Relaxed structures: Ge/Si0.03125Ge0.96875 on Ge(110)

Each layer is strained to the substrate's lattice, and an alloy is one quasirandom cell.

A superlattice of the two layers (Ge126Si2), relaxed in r2SCAN:
128
Lattice="7.9903 0 0 0 11.3 0 0 0 31.9365" pbc="T T T"
Ge 3.995 -0.001 1.001
Ge 1.997 4.236 1.002
Ge 5.993 4.236 1.002
Ge 0 5.649 1.003
Ge 3.995 5.649 1.001
Ge 1.998 9.885 1.001
Ge 5.992 9.885 1.001
Ge 0 11.298 0.996
Ge 0 1.411 2.996
Ge 3.995 1.411 2.999
Ge 1.998 2.824 2.998
Ge 5.993 2.824 2.998
Ge 0 7.062 2.999
Ge 3.995 7.061 2.998
Ge 1.998 8.474 2.999
Ge 5.993 8.474 2.999
Ge 0 -0.001 4.996
Ge 3.995 -0.001 4.996
Ge 1.997 4.236 4.996
Ge 5.993 4.236 4.996
Ge 0 5.649 4.996
Ge 3.995 5.649 4.996
Ge 1.998 9.887 4.996
Ge 5.993 9.887 4.996
Ge 0 1.411 6.996
Ge 3.995 1.412 6.993
Ge 1.997 2.824 6.993
Ge 5.993 2.824 6.993
Ge 0 7.062 6.992
Ge 3.995 7.062 6.994
Ge 1.997 8.475 6.993
Ge 5.993 8.475 6.993
Ge 0 0 8.997
Ge 3.995 0 8.99
Ge 1.997 4.237 8.99
Ge 5.993 4.237 8.99
Ge 0 5.65 8.989
Ge 3.995 5.649 8.991
Ge 1.998 9.887 8.991
Ge 5.993 9.887 8.991
Ge 0 1.414 10.997
Ge 3.995 1.413 10.987
Ge 1.998 2.827 10.989
Ge 5.992 2.827 10.989
Ge 0 7.061 10.987
Ge 3.995 7.058 10.991
Ge 1.998 8.473 10.988
Ge 5.992 8.473 10.988
Ge 0 0.001 12.996
Ge 3.995 0 12.983
Ge 1.996 4.235 12.99
Ge 5.995 4.234 12.99
Ge 0 5.65 12.984
Ge 3.995 5.651 12.995
Ge 1.997 9.888 12.983
Ge 5.993 9.888 12.983
Ge 0 1.388 15.018
Ge 3.995 1.413 14.98
Ge 1.992 2.817 14.986
Ge 5.998 2.817 14.986
Ge 0 7.066 14.978
Ge 3.995 7.076 14.988
Ge 1.992 8.485 14.985
Ge 5.998 8.485 14.985
Si 0 0.001 16.982
Ge 3.995 0 16.975
Ge 1.998 4.239 16.975
Ge 5.993 4.239 16.975
Ge 0 5.651 16.973
Ge 3.995 5.652 16.975
Ge 1.969 9.913 16.976
Ge 6.022 9.913 16.976
Ge 0 1.391 18.946
Ge 3.995 1.415 18.968
Ge 1.992 2.819 18.966
Ge 5.998 2.819 18.966
Ge 0 7.064 18.969
Ge 3.995 7.071 18.966
Ge 1.993 8.482 18.965
Ge 5.998 8.482 18.965
Ge 0 0 20.965
Ge 3.995 0.001 20.964
Ge 1.993 4.232 20.965
Ge 5.997 4.232 20.965
Ge 0 5.65 20.964
Ge 3.995 5.65 20.964
Ge 1.997 9.889 20.964
Ge 5.994 9.889 20.965
Ge 0 1.39 22.986
Ge 3.995 1.414 22.96
Ge 1.993 2.819 22.963
Ge 5.998 2.819 22.963
Ge 0 7.064 22.959
Ge 3.995 7.071 22.963
Ge 1.993 8.482 22.964
Ge 5.997 8.482 22.964
Si 0 0 24.949
Ge 3.995 0 24.954
Ge 1.998 4.238 24.954
Ge 5.992 4.238 24.954
Ge 0 5.65 24.955
Ge 3.995 5.652 24.954
Ge 1.969 9.912 24.953
Ge 6.021 9.912 24.954
Ge 0 1.387 26.913
Ge 3.995 1.413 26.949
Ge 1.992 2.816 26.943
Ge 5.999 2.816 26.943
Ge 0 7.064 26.95
Ge 3.995 7.074 26.942
Ge 1.992 8.484 26.945
Ge 5.998 8.484 26.944
Ge 0 0 28.934
Ge 3.995 0 28.945
Ge 1.995 4.233 28.939
Ge 5.995 4.233 28.939
Ge 0 5.649 28.944
Ge 3.995 5.648 28.935
Ge 1.997 9.888 28.946
Ge 5.993 9.888 28.946
Ge 0 1.413 30.933
Ge 3.995 1.413 30.941
Ge 1.998 2.825 30.94
Ge 5.992 2.825 30.94
Ge 0 7.06 30.942
Ge 3.995 7.057 30.937
Ge 1.998 8.472 30.941
Ge 5.992 8.472 30.941
